Relaxed structures from a DFT study of these cases:
- pseudomorphic Ir on Pd(110)
- Ir (Fm-3m)

They can include metastable forms and reference structures, such as a clean host or a free molecule. Learned potentials proposed many of the starting structures, and made any amorphous part.

Whole layers (IrPd11, net moment 6.1 μB), relaxed in r2SCAN+rVV10 with the first 3 atoms held:
12
Lattice="2.7509 0 0 0 3.8904 0 0 0 35.8" pbc="T T F"
Pd 0 0 2
Pd 1.375 1.945 3.376
Pd 0 0 4.751
Pd 1.375 1.945 6.138
Pd 0 0 7.508
Pd 1.375 1.945 8.888
Pd 0 0 10.269
Pd 1.375 1.945 11.654
Pd 0 0 13.023
Pd 1.375 1.945 14.399
Pd 0 0 15.921
Ir 1.375 1.945 17.012

Whole layers (IrPd11), relaxed in PBEsol with the first 3 atoms held:
12
Lattice="2.7403 0 0 0 3.8754 0 0 0 35.6618" pbc="T T F"
Pd 0 0 1.992
Pd 1.37 1.938 3.362
Pd 0 0 4.733
Pd 1.37 1.938 6.112
Pd 0 0 7.474
Pd 1.37 1.938 8.851
Pd 0 0 10.214
Pd 1.37 1.938 11.59
Pd 0 0 12.959
Pd 1.37 1.938 14.3
Pd 0 0 15.863
Ir 1.37 1.938 16.881

Whole layers (IrPd11), relaxed in rev-vdW-DF2 with the first 3 atoms held:
12
Lattice="2.769 0 0 0 3.916 0 0 0 36.0356" pbc="T T F"
Pd 0 0 2.013
Pd 1.385 1.958 3.398
Pd 0 0 4.782
Pd 1.385 1.958 6.177
Pd 0 0 7.553
Pd 1.385 1.958 8.945
Pd 0 0 10.322
Pd 1.385 1.958 11.715
Pd 0 0 13.095
Pd 1.385 1.958 14.45
Pd 0 0 16.036
Ir 1.385 1.958 17.053

Whole layers (IrPd11, net moment 3 μB), relaxed in RPBE with the first 3 atoms held:
12
Lattice="2.8144 0 0 0 3.9801 0 0 0 36.6255" pbc="T T F"
Pd 0 0 2.046
Pd 1.407 1.99 3.453
Pd 0 0 4.86
Pd 1.407 1.99 6.281
Pd 0 0 7.68
Pd 1.407 1.99 9.094
Pd 0 0 10.498
Pd 1.407 1.99 11.915
Pd 0 0 13.317
Pd 1.407 1.99 14.697
Pd 0 0 16.344
Ir 1.407 1.99 17.322

Whole layers (Ir2Pd11), relaxed in PBEsol with the first 3 atoms held:
13
Lattice="2.7403 0 0 0 3.8754 0 0 0 35.6618" pbc="T T F"
Pd 0 0 1.992
Pd 1.37 1.938 3.362
Pd 0 0 4.733
Pd 1.37 1.938 6.112
Pd 0 0 7.474
Pd 1.37 1.938 8.847
Pd 0 0 10.219
Pd 1.37 1.938 11.581
Pd 0 0 12.95
Pd 1.37 1.938 14.33
Pd 0 0 15.643
Ir 1.371 1.938 17.239
Ir 0.001 0 18.231

Whole layers (Ir2Pd11), relaxed in rev-vdW-DF2 with the first 3 atoms held:
13
Lattice="2.769 0 0 0 3.916 0 0 0 36.0356" pbc="T T F"
Pd 0 0 2.013
Pd 1.385 1.958 3.398
Pd 0 0 4.782
Pd 1.385 1.958 6.177
Pd 0 0 7.552
Pd 1.385 1.958 8.94
Pd 0 0 10.326
Pd 1.385 1.958 11.702
Pd 0.001 0 13.085
Pd 1.385 1.958 14.48
Pd 0.001 0 15.803
Ir 1.385 1.958 17.427
Ir 0 0 18.414

Whole layers (Ir2Pd11, net moment 2.6 μB), relaxed in RPBE with the first 3 atoms held:
13
Lattice="2.8144 0 0 0 3.9801 0 0 0 36.6255" pbc="T T F"
Pd 0 0 2.046
Pd 1.407 1.99 3.453
Pd 0 0 4.86
Pd 1.407 1.99 6.281
Pd 0 0 7.677
Pd 1.408 1.99 9.09
Pd 0.001 0 10.501
Pd 1.408 1.99 11.9
Pd 0.001 0 13.31
Pd 1.408 1.99 14.724
Pd 0.001 0 16.068
Ir 1.406 1.99 17.744
Ir 2.812 0 18.692

Whole layers (Ir2Pd11, net moment 3.8 μB), relaxed in r2SCAN+rVV10 with the first 3 atoms held:
13
Lattice="2.7509 0 0 0 3.8904 0 0 0 35.8" pbc="T T F"
Pd 0 0 2
Pd 1.375 1.945 3.376
Pd 0 0 4.751
Pd 1.375 1.945 6.142
Pd 0 0 7.508
Pd 1.375 1.945 8.889
Pd 0 0 10.269
Pd 1.375 1.945 11.645
Pd 0 0 13.022
Pd 1.375 1.945 14.405
Pd 0 0 15.819
Ir 1.375 1.945 17.148
Ir 1.375 0 18.559

Whole layers (Ir2Pd11, net moment 4.2 μB), relaxed in r2SCAN+rVV10 with the first 3 atoms held:
13
Lattice="2.7509 0 0 0 3.8904 0 0 0 35.8" pbc="T T F"
Pd 0 0 2
Pd 1.375 1.945 3.376
Pd 0 0 4.751
Pd 1.375 1.945 6.141
Pd 0 0 7.505
Pd 1.375 1.945 8.889
Pd 0 0 10.262
Pd 1.375 1.945 11.64
Pd 0 0 13.015
Pd 1.375 1.945 14.416
Pd 0 0 15.745
Ir 0 1.945 17.521
Ir 1.375 0 18.399

Whole layers (Ir2Pd11, net moment 4 μB), relaxed in r2SCAN+rVV10 with the first 3 atoms held:
13
Lattice="2.7509 0 0 0 3.8904 0 0 0 35.8" pbc="T T F"
Pd 0 0 2
Pd 1.375 1.945 3.376
Pd 0 0 4.751
Pd 1.375 1.945 6.142
Pd 0 0 7.505
Pd 1.375 1.945 8.89
Pd 0 0 10.263
Pd 1.375 1.945 11.647
Pd 0 0 13.014
Pd 1.375 1.945 14.441
Pd 0 0 15.731
Ir 0 1.945 17.482
Ir 0 0 18.849

Whole layers (Ir2Pd11, net moment 4.7 μB), relaxed in r2SCAN+rVV10 with the first 3 atoms held:
13
Lattice="2.7509 0 0 0 3.8904 0 0 0 35.8" pbc="T T F"
Pd 0 0 2
Pd 1.375 1.945 3.376
Pd 0 0 4.751
Pd 1.375 1.945 6.143
Pd 2.751 0 7.507
Pd 1.375 1.946 8.893
Pd 0 0.001 10.271
Pd 1.376 1.946 11.648
Pd 2.751 0.001 13.027
Pd 1.374 1.946 14.415
Pd 2.75 0.001 15.739
Ir 1.375 1.949 17.371
Ir 2.75 0.004 18.341

Whole layers (Ir3Pd11), relaxed in PBEsol with the first 3 atoms held:
14
Lattice="2.7403 0 0 0 3.8754 0 0 0 35.6618" pbc="T T F"
Pd 0 0 1.992
Pd 1.37 1.938 3.362
Pd 0 0 4.733
Pd 1.369 1.938 6.112
Pd 2.739 0 7.477
Pd 1.368 1.938 8.848
Pd 2.737 0 10.224
Pd 1.367 1.938 11.597
Pd 2.736 0 12.956
Pd 1.366 1.938 14.352
Pd 2.736 0 15.7
Ir 1.366 1.938 17.055
Ir 2.737 0 18.43
Ir 1.367 1.938 19.6

Whole layers (Ir3Pd11), relaxed in rev-vdW-DF2 with the first 3 atoms held:
14
Lattice="2.769 0 0 0 3.916 0 0 0 36.0356" pbc="T T F"
Pd 0 0 2.013
Pd 1.385 1.958 3.398
Pd 0 0 4.782
Pd 1.384 1.958 6.176
Pd 2.768 0 7.555
Pd 1.384 1.958 8.941
Pd 2.768 0 10.331
Pd 1.383 1.958 11.719
Pd 2.768 0 13.091
Pd 1.384 1.958 14.504
Pd 2.769 0 15.862
Ir 1.385 1.958 17.228
Ir 0.001 0 18.615
Ir 1.386 1.958 19.791

Whole layers (Ir3Pd11, net moment 2.4 μB), relaxed in RPBE with the first 3 atoms held:
14
Lattice="2.8144 0 0 0 3.9801 0 0 0 36.6255" pbc="T T F"
Pd 0 0 2.046
Pd 1.407 1.99 3.453
Pd 0 0 4.86
Pd 1.407 1.99 6.28
Pd 0 0 7.679
Pd 1.407 1.99 9.088
Pd 0 0 10.503
Pd 1.407 1.99 11.912
Pd 0 0 13.311
Pd 1.407 1.99 14.75
Pd 2.814 0 16.13
Ir 1.406 1.99 17.497
Ir 2.811 0 18.911
Ir 1.403 1.99 20.059

Whole layers (Ir3Pd11, net moment 4 μB), relaxed in r2SCAN+rVV10 with the first 3 atoms held:
14
Lattice="2.7509 0 0 0 3.8904 0 0 0 35.8" pbc="T T F"
Pd 0 0 2
Pd 1.375 1.945 3.376
Pd 0 0 4.751
Pd 1.376 1.945 6.141
Pd 0 0 7.509
Pd 1.376 1.945 8.892
Pd 0.001 0 10.268
Pd 1.376 1.945 11.654
Pd 0.001 0 13.016
Pd 1.376 1.945 14.417
Pd 0.001 0 15.757
Ir 1.376 1.945 17.198
Ir 0.001 0 18.406
Ir 0.002 1.945 19.88

Whole layers (Ir3Pd11, net moment 5.1 μB), relaxed in r2SCAN+rVV10 with the first 3 atoms held:
14
Lattice="2.7509 0 0 0 3.8904 0 0 0 35.8" pbc="T T F"
Pd 0 0 2
Pd 1.375 1.945 3.376
Pd 0 0 4.751
Pd 1.375 1.945 6.142
Pd 0 0 7.509
Pd 1.375 1.945 8.891
Pd 0 0 10.272
Pd 1.375 1.945 11.652
Pd 0 0 13.021
Pd 1.375 1.945 14.417
Pd 0 0 15.818
Ir 1.375 1.945 17.069
Ir 1.375 0 18.668
Ir 1.375 1.945 20.151

Whole layers (Ir3Pd11, net moment 4 μB), relaxed in r2SCAN+rVV10 with the first 3 atoms held:
14
Lattice="2.7509 0 0 0 3.8904 0 0 0 35.8" pbc="T T F"
Pd 0 0 2
Pd 1.375 1.945 3.376
Pd 0 0 4.751
Pd 1.376 1.945 6.142
Pd 0 0 7.509
Pd 1.375 1.945 8.89
Pd 2.749 0 10.273
Pd 1.373 1.945 11.652
Pd 2.75 0 13.021
Pd 1.377 1.945 14.428
Pd 0.003 0 15.779
Ir 1.378 1.945 17.144
Ir 0.002 0 18.517
Ir 1.377 1.945 19.685

Whole layers (Ir3Pd11, net moment 3.9 μB), relaxed in r2SCAN+rVV10 with the first 3 atoms held:
14
Lattice="2.7509 0 0 0 3.8904 0 0 0 35.8" pbc="T T F"
Pd 0 0 2
Pd 1.375 1.945 3.376
Pd 0 0 4.751
Pd 1.375 1.945 6.14
Pd 0 0 7.505
Pd 1.375 1.945 8.89
Pd 0 0 10.261
Pd 1.375 1.945 11.646
Pd 0 0 13.01
Pd 1.375 1.945 14.429
Pd 0 0 15.735
Ir 0 1.945 17.411
Ir 1.375 0 18.49
Ir 1.375 1.945 19.955

Whole layers (Ir3Pd11, net moment 5.3 μB), relaxed in r2SCAN+rVV10 with the first 3 atoms held:
14
Lattice="2.7509 0 0 0 3.8904 0 0 0 35.8" pbc="T T F"
Pd 0 0 2
Pd 1.375 1.945 3.376
Pd 0 0 4.751
Pd 1.375 1.945 6.142
Pd 0 0 7.505
Pd 1.375 1.945 8.89
Pd 0 0 10.263
Pd 1.375 1.945 11.647
Pd 0 0 13.004
Pd 1.375 1.945 14.442
Pd 0 0 15.709
Ir 0 1.945 17.315
Ir 0 0 18.994
Ir 1.375 1.945 19.849

Whole layers (Ir3Pd11, net moment 5.5 μB), relaxed in r2SCAN+rVV10 with the first 3 atoms held:
14
Lattice="2.7509 0 0 0 3.8904 0 0 0 35.8" pbc="T T F"
Pd 0 0 2
Pd 1.375 1.945 3.376
Pd 0 0 4.751
Pd 1.375 1.945 6.141
Pd 0 0 7.504
Pd 1.375 1.945 8.888
Pd 0 0 10.261
Pd 1.375 1.945 11.641
Pd 0 0 13.005
Pd 1.375 1.945 14.442
Pd 0 0 15.703
Ir 0 1.945 17.374
Ir 0 0 18.933
Ir 0 1.945 20.421

Whole layers (IrPd11, net moment 4.5 μB), relaxed in r2SCAN+rVV10 with the first 3 atoms held:
12
Lattice="2.7509 0 0 0 3.8904 0 0 0 35.8" pbc="T T F"
Pd 0 0 2
Pd 1.375 1.945 3.376
Pd 0 0 4.751
Pd 1.375 1.945 6.142
Pd 0 0 7.508
Pd 1.375 1.945 8.89
Pd 0 0 10.271
Pd 1.375 1.945 11.634
Pd 0 0 13.029
Pd 1.375 1.945 14.392
Ir 0 0 15.782
Pd 1.375 1.945 17.035

Whole layers (IrPd11), relaxed in PBEsol with the first 3 atoms held:
12
Lattice="2.7403 0 0 0 3.8754 0 0 0 35.6618" pbc="T T F"
Pd 0 0 1.992
Pd 1.37 1.938 3.362
Pd 0 0 4.733
Pd 1.37 1.938 6.111
Pd 0 0 7.476
Pd 1.37 1.938 8.846
Pd 0 0 10.217
Pd 1.37 1.938 11.574
Pd 0 0 12.964
Pd 1.37 1.938 14.316
Ir 0 0 15.703
Pd 1.37 1.938 16.946

Whole layers (IrPd11), relaxed in rev-vdW-DF2 with the first 3 atoms held:
12
Lattice="2.769 0 0 0 3.916 0 0 0 36.0356" pbc="T T F"
Pd 0 0 2.013
Pd 1.385 1.958 3.398
Pd 0 0 4.782
Pd 1.385 1.958 6.176
Pd 0 0 7.555
Pd 1.385 1.958 8.938
Pd 0 0 10.324
Pd 1.385 1.958 11.695
Pd 0 0 13.099
Pd 1.385 1.958 14.465
Ir 0 0 15.86
Pd 1.385 1.958 17.123

Whole layers (IrPd11, net moment 2.5 μB), relaxed in RPBE with the first 3 atoms held:
12
Lattice="2.8144 0 0 0 3.9801 0 0 0 36.6255" pbc="T T F"
Pd 0 0 2.046
Pd 1.407 1.99 3.453
Pd 0 0 4.86
Pd 1.407 1.99 6.28
Pd 0 0 7.679
Pd 1.407 1.99 9.087
Pd 0 0 10.499
Pd 1.407 1.99 11.89
Pd 0 0 13.32
Pd 1.407 1.99 14.706
Ir 0 0 16.109
Pd 1.407 1.99 17.383
